Relaxed structures: Cmcm Hf3AlN(001) on P63mc AlN(10-10)

4 cells of Hf3AlN(001) on 5 of AlN(10-10), with [110] along [1-21-3]; the film is strained by +4.0% and −0.7% in the plane and −1.1% along its normal. The learned potential PET-MAD placed the film on the substrate, for up to three pairs of terminations. DFT then relaxed up to 6 Å on each side of the interface, with the rest of the substrate held and the rest of the film rigid, and the same atoms of each slab alone.

The interface (82 Al, 36 Hf and 82 N atoms), relaxed in r2SCAN+rVV10:
200
Lattice="3.1016 4.9718 0 -12.4063 4.9718 0 0 0 44.8" pbc="T T F"
N -6.205 3.088 7.224
N -3.103 3.088 7.224
N -0.002 3.088 7.224
N -9.306 8.06 7.224
N -6.205 8.06 7.224
Al -9.308 4.838 7.42
Al -6.206 4.838 7.42
Al -3.104 4.838 7.42
Al -0.003 4.838 7.42
Al -9.308 9.81 7.42
Al -4.653 2.504 7.99
Al -1.552 2.504 7.99
Al 1.55 2.504 7.99
Al -7.755 7.476 7.99
Al -4.653 7.476 7.99
N -10.858 5.576 8.053
N -7.757 5.576 8.053
N -4.655 5.576 8.053
N -1.553 5.576 8.053
N 1.548 5.576 8.053
N -4.654 3.065 9.864
N -1.552 3.065 9.864
N 1.55 3.065 9.864
Al -10.857 4.949 9.899
Al -7.755 4.949 9.899
Al -4.654 4.949 9.899
Al -1.552 4.949 9.899
Al 1.55 4.949 9.899
N -7.755 8.037 9.864
N -4.654 8.037 9.864
N -0.002 0.586 10.75
Al -6.204 2.49 10.746
Al -3.103 2.49 10.746
Al -0.001 2.49 10.746
N -9.306 5.558 10.75
N -6.205 5.558 10.75
N -3.103 5.558 10.75
N -0.002 5.558 10.75
Al -9.306 7.461 10.746
Al -6.204 7.461 10.746
N -6.203 3.066 12.544
N -3.102 3.066 12.544
N 0 3.066 12.544
Al -9.305 4.963 12.544
Al -6.203 4.963 12.544
Al -3.102 4.963 12.544
Al 0 4.963 12.544
N -9.305 8.038 12.544
N -6.203 8.038 12.544
Al -9.305 9.935 12.544
Al -4.652 2.478 13.44
Al -1.551 2.478 13.44
N -10.856 5.552 13.44
N -7.754 5.552 13.44
N -4.652 5.552 13.44
N -1.551 5.552 13.44
N 1.551 5.552 13.44
Al -10.856 7.449 13.44
Al -7.754 7.449 13.44
Al -4.652 7.449 13.44
N -4.652 3.066 15.23
N -1.551 3.066 15.23
N 1.551 3.066 15.23
Al -10.856 4.963 15.23
Al -7.754 4.963 15.23
Al -4.652 4.963 15.23
Al -1.551 4.963 15.23
Al 1.551 4.963 15.23
N -7.754 8.038 15.23
N -4.652 8.038 15.23
N 0 0.58 16.126
Al -3.102 2.478 16.126
Al 0 2.478 16.126
N -9.305 5.552 16.126
N -6.203 5.552 16.126
N -3.102 5.552 16.126
N 0 5.552 16.126
Al -9.305 7.449 16.126
Al -6.203 7.449 16.126
Al -3.102 7.449 16.126
N -6.203 3.066 17.916
N -3.102 3.066 17.916
N 0 3.066 17.916
Al -9.305 4.963 17.916
Al -6.203 4.963 17.916
Al -3.102 4.963 17.916
Al 0 4.963 17.916
N -9.305 8.038 17.916
N -6.203 8.038 17.916
Al -9.305 9.935 17.916
Al -4.652 2.478 18.812
Al -1.551 2.478 18.812
N -10.856 5.552 18.812
N -7.754 5.552 18.812
N -4.652 5.552 18.812
N -1.551 5.552 18.812
N 1.551 5.552 18.812
Al -10.856 7.449 18.812
Al -7.754 7.449 18.812
Al -4.652 7.449 18.812
N 1.556 3.049 20.59
N -4.649 3.071 20.597
N -1.567 3.055 20.586
Al 1.542 4.939 20.587
Al -10.841 4.965 20.618
Al -7.73 4.999 20.632
Al -4.644 4.977 20.626
Al -1.564 4.953 20.599
N -7.737 8.043 20.624
N -4.647 8.068 20.594
Al -0.009 2.432 21.422
N -0.018 0.552 21.479
Al -3.107 2.439 21.476
Al -6.212 2.496 21.479
N -0.007 5.515 21.481
N -9.297 5.572 21.528
N -6.171 5.606 21.538
N -3.085 5.557 21.531
Al -9.298 7.461 21.506
Al -6.172 7.5 21.546
N -0.013 2.966 23.189
N -6.212 3.173 23.225
N -3.108 3.009 23.27
Al -0.019 4.844 23.253
Al -3.058 4.901 23.336
Al 3.01 4.978 23.29
N -9.364 8.075 23.301
Al -9.242 5.068 23.368
Al -6.135 5.087 23.371
N -6.103 8.145 23.357
Al -4.736 2.391 24.047
Al -1.519 2.417 24.111
Al -10.922 7.314 24.139
N -10.915 5.438 24.2
N -1.484 5.483 24.225
N 1.441 5.456 24.216
N -7.708 5.848 24.171
Al -7.739 7.832 24.217
N -4.519 5.551 24.284
Al -4.542 7.51 24.288
Hf 0.018 6.185 25.981
Hf -7.768 5.971 26.222
Hf 2.241 3.864 26.287
N -7.842 8.239 26.255
Hf -5.444 3.714 26.375
Hf -3.454 5.754 26.425
Hf -10.998 5.668 26.51
N -3.266 3.52 26.615
N -0.832 1.015 26.739
N -5.681 5.903 26.726
Hf -0.982 3.138 26.939
Hf -5.7 8.062 27.057
Al -1.221 5.447 28.639
Al -6.464 2.684 28.732
Al 1.304 2.749 28.718
Al -8.991 5.376 28.721
Hf -1.331 0.591 28.783
Hf -3.566 3.191 28.75
Hf -6.006 5.498 28.843
Hf -8.262 8.144 28.751
Hf -0.973 3.172 30.483
Hf -5.631 8.13 30.515
Hf -11.102 5.644 30.607
Hf -3.333 5.623 30.622
N -0.912 0.948 30.957
N -3.238 3.434 30.957
N -5.564 5.92 30.957
N -7.891 8.406 30.957
Hf -5.486 3.724 31.353
Hf 2.268 3.724 31.353
Hf -7.812 6.21 31.353
Hf -0.058 6.209 31.353
Hf -0.514 1.284 33.138
Hf -2.841 3.77 33.138
Al -7.716 4.016 33.124
Al 0.038 4.016 33.124
Hf -5.167 6.256 33.138
Al -10.042 6.502 33.124
Al -2.288 6.502 33.124
Hf -7.493 8.742 33.138
Hf -5.49 3.715 34.92
Hf 2.264 3.715 34.92
Hf -7.817 6.201 34.92
Hf -0.063 6.201 34.92
N -0.927 0.939 35.28
N -3.253 3.425 35.28
N -5.579 5.911 35.28
N -7.905 8.397 35.28
Hf -0.988 3.159 35.709
Hf -11.069 5.645 35.709
Hf -3.315 5.645 35.709
Hf -5.641 8.13 35.709
Hf -1.322 0.625 37.372
Hf -3.648 3.111 37.372
Hf -5.974 5.597 37.372
Hf -8.301 8.083 37.372
Al -6.565 2.799 37.617
Al 1.189 2.799 37.617
Al -8.892 5.285 37.617
Al -1.138 5.285 37.617

The strained slab of Cmcm Hf3AlN(001) alone (12 Al, 36 Hf and 12 N atoms), relaxed in r2SCAN+rVV10:
60
Lattice="3.1016 4.9718 0 -12.4063 4.9718 0 0 0 25.6" pbc="T T F"
Hf -5.427 3.707 7.13
Hf -7.753 6.193 7.13
Hf 0 6.193 7.129
Hf -10.08 8.679 7.129
N -0.888 0.912 7.319
N -3.213 3.398 7.319
N -5.54 5.884 7.319
N -7.866 8.369 7.319
Hf -0.935 3.138 7.785
Hf -11.015 5.624 7.785
Hf -3.262 5.624 7.785
Hf -5.588 8.11 7.785
Hf -1.23 0.632 9.619
Al -6.461 2.841 9.588
Al 1.293 2.841 9.588
Hf -3.556 3.117 9.619
Al -8.787 5.327 9.588
Al -1.033 5.326 9.588
Hf -5.882 5.603 9.619
Hf -8.209 8.089 9.619
Hf -0.904 3.177 11.409
Hf -10.984 5.663 11.408
Hf -3.23 5.662 11.408
Hf -5.556 8.148 11.408
N -0.819 0.968 11.794
N -3.146 3.454 11.794
N -5.472 5.939 11.794
N -7.798 8.425 11.794
Hf -3.067 1.258 12.19
Hf -5.394 3.743 12.19
Hf -7.72 6.229 12.19
Hf -10.046 8.715 12.19
Hf -0.422 1.304 13.975
Hf -2.748 3.79 13.975
Al -7.623 4.036 13.962
Al 0.131 4.036 13.962
Hf -5.074 6.276 13.975
Al -9.949 6.522 13.962
Al -2.195 6.522 13.962
Hf -7.4 8.762 13.975
Hf -3.072 1.249 15.757
Hf -5.398 3.735 15.757
Hf -7.724 6.221 15.757
Hf -10.05 8.707 15.757
N -0.834 0.959 16.117
N -3.16 3.445 16.117
N -5.486 5.931 16.117
N -7.812 8.417 16.117
Hf -0.896 3.178 16.547
Hf -10.976 5.664 16.547
Hf -3.222 5.664 16.547
Hf -5.548 8.15 16.547
Hf -1.229 0.645 18.21
Hf -3.556 3.131 18.21
Hf -5.882 5.617 18.21
Hf -8.208 8.102 18.21
Al -6.473 2.819 18.454
Al 1.281 2.819 18.454
Al -8.799 5.305 18.454
Al -1.045 5.305 18.454

The interface (82 Al, 36 Hf and 82 N atoms), relaxed in r2SCAN+rVV10:
200
Lattice="3.1016 4.9718 0 -12.4063 4.9718 0 0 0 44.8" pbc="T T F"
N -6.205 3.088 7.244
N -3.103 3.088 7.244
N -0.002 3.088 7.244
N -9.306 8.06 7.244
N -6.205 8.06 7.244
Al -9.308 4.838 7.44
Al -6.206 4.838 7.44
Al -3.104 4.838 7.44
Al -0.003 4.838 7.44
Al -9.308 9.81 7.44
Al -4.653 2.504 8.01
Al -1.552 2.504 8.01
Al 1.55 2.504 8.01
Al -7.755 7.476 8.01
Al -4.653 7.476 8.01
N -10.858 5.576 8.073
N -7.757 5.576 8.073
N -4.655 5.576 8.073
N -1.553 5.576 8.073
N 1.548 5.576 8.073
N -4.654 3.065 9.883
N -1.552 3.065 9.883
N 1.55 3.065 9.883
Al -10.857 4.949 9.919
Al -7.755 4.949 9.919
Al -4.654 4.949 9.919
Al -1.552 4.949 9.919
Al 1.55 4.949 9.919
N -7.755 8.037 9.883
N -4.654 8.037 9.883
N -0.002 0.586 10.77
Al -6.204 2.49 10.766
Al -3.103 2.49 10.766
Al -0.001 2.49 10.766
N -9.306 5.558 10.77
N -6.205 5.558 10.77
N -3.103 5.558 10.77
N -0.002 5.558 10.77
Al -9.306 7.461 10.766
Al -6.204 7.461 10.766
N -6.203 3.066 12.564
N -3.102 3.066 12.564
N 0 3.066 12.564
Al -9.305 4.963 12.564
Al -6.203 4.963 12.564
Al -3.102 4.963 12.564
Al 0 4.963 12.564
N -9.305 8.038 12.564
N -6.203 8.038 12.564
Al -9.305 9.935 12.564
Al -4.652 2.478 13.46
Al -1.551 2.478 13.46
N -10.856 5.552 13.46
N -7.754 5.552 13.46
N -4.652 5.552 13.46
N -1.551 5.552 13.46
N 1.551 5.552 13.46
Al -10.856 7.449 13.46
Al -7.754 7.449 13.46
Al -4.652 7.449 13.46
N -4.652 3.066 15.25
N -1.551 3.066 15.25
N 1.551 3.066 15.25
Al -10.856 4.963 15.25
Al -7.754 4.963 15.25
Al -4.652 4.963 15.25
Al -1.551 4.963 15.25
Al 1.551 4.963 15.25
N -7.754 8.038 15.25
N -4.652 8.038 15.25
N 0 0.58 16.146
Al -3.102 2.478 16.146
Al 0 2.478 16.146
N -9.305 5.552 16.146
N -6.203 5.552 16.146
N -3.102 5.552 16.146
N 0 5.552 16.146
Al -9.305 7.449 16.146
Al -6.203 7.449 16.146
Al -3.102 7.449 16.146
N -6.203 3.066 17.936
N -3.102 3.066 17.936
N 0 3.066 17.936
Al -9.305 4.963 17.936
Al -6.203 4.963 17.936
Al -3.102 4.963 17.936
Al 0 4.963 17.936
N -9.305 8.038 17.936
N -6.203 8.038 17.936
Al -9.305 9.935 17.936
Al -4.652 2.478 18.832
Al -1.551 2.478 18.832
N -10.856 5.552 18.832
N -7.754 5.552 18.832
N -4.652 5.552 18.832
N -1.551 5.552 18.832
N 1.551 5.552 18.832
Al -10.856 7.449 18.832
Al -7.754 7.449 18.832
Al -4.652 7.449 18.832
N -4.647 3.068 20.614
N -1.543 3.076 20.621
N 1.552 3.076 20.631
Al -7.766 4.949 20.62
Al -10.856 4.969 20.631
Al -4.649 4.961 20.626
Al -1.542 4.973 20.638
Al 1.559 4.979 20.649
N -7.772 8.04 20.603
N -4.652 8.024 20.611
N 0.015 0.601 21.546
Al -3.097 2.497 21.509
Al 0.004 2.499 21.529
N -9.3 5.543 21.535
N -6.213 5.529 21.507
N -3.102 5.553 21.54
N 0 5.579 21.548
Al -9.305 7.444 21.527
Al -6.225 7.42 21.452
Al -3.092 7.441 21.491
N -6.26 7.972 23.211
N -6.201 3.057 23.276
N -3.088 3.117 23.292
N -0.019 3.161 23.318
Al -9.328 4.894 23.332
Al -6.236 4.932 23.306
N -9.27 8.045 23.316
Al -12.335 4.971 23.357
Al -3.096 5.009 23.364
Al -0.006 5.049 23.379
Al -4.7 7.393 24.059
Al -1.541 2.488 24.184
Al -4.641 2.621 24.222
Al 1.546 2.557 24.201
N -4.703 5.53 24.218
N -10.793 5.634 24.222
N 1.604 5.566 24.193
Al -7.753 7.31 24.181
N -7.774 5.368 24.294
N -1.573 5.684 24.284
Al -1.102 0.679 26.108
Hf -7.673 4.096 26.208
Al -5.071 5.813 26.167
Hf -10.413 5.833 26.383
Hf -2.039 5.773 26.392
Al -2.783 3.007 26.516
Al -7.288 8.005 26.55
Hf -0.004 3.379 26.65
Hf -5.074 3.545 28.085
Hf -9.698 8.444 28.143
Hf -7.47 5.981 28.318
Hf 0.312 5.939 28.36
N -7.331 3.799 28.518
N -9.706 6.253 28.619
N -1.93 6.257 28.581
N 0.397 3.735 28.714
Hf -4.135 6.604 28.821
Hf 0.494 1.538 29.022
Hf -1.867 4.041 29.027
Hf -9.598 4.062 28.954
Al -4.115 4.417 30.733
Al -1.762 1.872 30.831
Hf -6.969 4.084 30.767
Hf 0.832 4.086 30.81
Hf -9.27 6.577 30.803
Hf -1.567 6.638 30.775
Al -6.348 6.845 30.769
Al -8.708 9.296 30.777
Hf 0.485 1.573 32.581
Hf -9.595 4.059 32.581
Hf -1.841 4.059 32.581
Hf -4.167 6.545 32.581
N -7.348 3.77 32.974
N 0.406 3.77 32.974
N -9.674 6.256 32.974
N -1.92 6.256 32.974
Hf -5.103 3.493 33.353
Hf -7.429 5.979 33.353
Hf 0.325 5.979 33.353
Hf -9.755 8.465 33.353
Hf -7.743 3.445 35.145
Hf 0.011 3.445 35.145
Hf -10.069 5.931 35.145
Hf -2.315 5.931 35.145
Al -0.57 0.681 35.171
Al -2.896 3.166 35.171
Al -5.222 5.652 35.171
Al -7.548 8.138 35.171
Hf -5.113 3.468 36.984
Hf -7.439 5.954 36.984
Hf 0.315 5.954 36.984
Hf -9.765 8.44 36.984
N -7.419 3.725 37.437
N 0.335 3.725 37.437
N -9.745 6.21 37.437
N -1.991 6.21 37.437
Hf 0.466 1.562 37.622
Hf -9.614 4.048 37.622
Hf -1.86 4.048 37.622
Hf -4.186 6.534 37.622

The strained slab of Cmcm Hf3AlN(001) alone (12 Al, 36 Hf and 12 N atoms), relaxed in r2SCAN+rVV10:
60
Lattice="3.1016 4.9718 0 -12.4063 4.9718 0 0 0 25.6" pbc="T T F"
Al -0.541 0.652 7.131
Al -2.864 3.135 7.13
Al -5.193 5.623 7.131
Al -7.516 8.106 7.13
Hf -7.704 3.447 7.376
Hf 0.051 3.447 7.376
Hf -10.032 5.932 7.377
Hf -2.278 5.932 7.376
Hf -5.06 3.485 9.041
Hf -7.387 5.971 9.043
Hf 0.366 5.971 9.043
Hf -9.713 8.457 9.041
N -7.344 3.74 9.462
N 0.41 3.741 9.462
N -9.67 6.227 9.462
N -1.916 6.227 9.462
Hf 0.498 1.538 9.834
Hf -9.582 4.024 9.834
Hf -1.828 4.024 9.834
Hf -4.154 6.51 9.834
Al -1.736 1.843 11.622
Hf -6.936 4.077 11.625
Hf 0.817 4.077 11.625
Al -4.062 4.329 11.622
Hf -9.263 6.563 11.625
Hf -1.509 6.563 11.625
Al -6.388 6.815 11.622
Al -8.714 9.301 11.622
Hf 0.502 1.548 13.416
Hf -9.578 4.034 13.416
Hf -1.824 4.034 13.416
Hf -4.15 6.519 13.416
N -7.331 3.744 13.809
N 0.423 3.744 13.809
N -9.657 6.23 13.809
N -1.903 6.23 13.809
Hf -5.086 3.467 14.188
Hf -7.412 5.953 14.188
Hf 0.342 5.953 14.188
Hf -9.738 8.439 14.188
Al -0.552 0.655 16.006
Al -2.879 3.141 16.006
Hf -7.726 3.419 15.981
Hf 0.028 3.419 15.981
Al -5.205 5.627 16.006
Hf -10.052 5.905 15.981
Hf -2.298 5.905 15.981
Al -7.531 8.113 16.006
Hf -5.096 3.443 17.819
Hf -7.422 5.928 17.819
Hf 0.332 5.928 17.819
Hf -9.748 8.414 17.819
N -7.402 3.699 18.272
N 0.352 3.699 18.272
N -9.728 6.185 18.272
N -1.974 6.185 18.272
Hf 0.483 1.536 18.457
Hf -9.597 4.022 18.457
Hf -1.843 4.022 18.457
Hf -4.169 6.508 18.457
